Relaxed point defects in PbTeO3 (P41)

Each is one defect in a periodic cell, named by the atoms that it adds and removes. Nearby atoms may have rearranged, and its site needn't be the most stable one. Unless it was free, the lattice is the bulk crystal's, which may come from another functional.

One O vacancy (O47Pb16Te16), relaxed in r2SCAN+rVV10:
79
Lattice="10.6091 0 0 0 10.6091 0 10.6091 10.6091 11.8499" pbc="T T T"
Pb 6.617 1.332 0.046
Pb 1.329 1.354 0
O 3.255 5.262 0.984
O 8.557 5.253 0.982
O 3.228 10.565 0.988
O 8.56 10.55 1
O 9.969 2.819 1.123
O 4.647 8.124 1.145
O 9.943 8.092 1.102
O 4.668 2.818 1.169
O 11.252 5.67 2.338
O 5.944 5.647 2.37
O 5.914 10.94 2.385
O 11.293 10.976 2.377
Te 11.998 9.257 2.729
Te 6.665 3.958 2.803
Te 11.979 3.98 2.8
Te 6.687 9.267 2.801
Pb 9.295 6.632 2.943
Pb 4 6.647 2.987
Pb 3.921 11.867 3.032
Pb 9.342 11.918 3.021
O 13.324 9.805 3.93
O 5.483 8.495 4.02
O 10.78 8.546 3.972
O 5.438 13.834 4.016
O 10.699 13.911 3.993
O 7.869 4.652 4.079
O 13.173 4.671 4.068
O 7.892 9.956 4.067
O 4.968 5.924 5.315
O 10.224 5.98 5.313
O 4.959 11.216 5.322
O 10.248 11.318 5.318
Te 11.945 6.641 5.752
Te 6.634 6.689 5.774
Te 6.654 11.928 5.766
Pb 9.381 9.325 5.901
Pb 14.504 9.326 5.932
Pb 14.628 14.555 5.886
Pb 9.235 14.656 5.894
Te 11.878 12.169 5.961
O 7.381 10.649 6.939
O 12.693 10.7 6.93
O 12.626 15.912 6.886
O 7.4 15.975 6.893
O 11.323 7.807 7.076
O 16.547 7.763 7.135
O 16.602 13.102 7.068
O 10.001 10.252 8.308
O 15.295 10.29 8.3
O 9.992 15.619 8.306
O 15.302 15.567 8.294
Te 9.264 11.951 8.69
Te 14.574 11.987 8.716
Te 9.25 17.312 8.713
Te 14.557 17.259 8.681
Pb 11.986 9.343 8.885
Pb 17.243 9.329 8.893
Pb 17.258 14.618 8.903
Pb 11.954 14.723 8.941
O 10.507 12.7 9.876
O 15.808 12.72 9.929
O 13.281 16.561 9.897
O 10.479 18.035 9.931
O 15.723 17.996 9.948
O 13.36 11.319 9.98
O 18.644 11.333 9.954
O 18.631 16.637 9.96
O 10.981 15.314 11.207
O 16.289 15.3 11.242
O 16.266 20.618 11.244
O 10.982 20.62 11.252
Te 14.604 14.565 11.702
Te 19.898 14.577 11.672
Te 14.58 19.886 11.685
Te 19.894 19.892 11.666
Pb 11.938 17.269 11.848
Pb 17.227 17.259 11.846
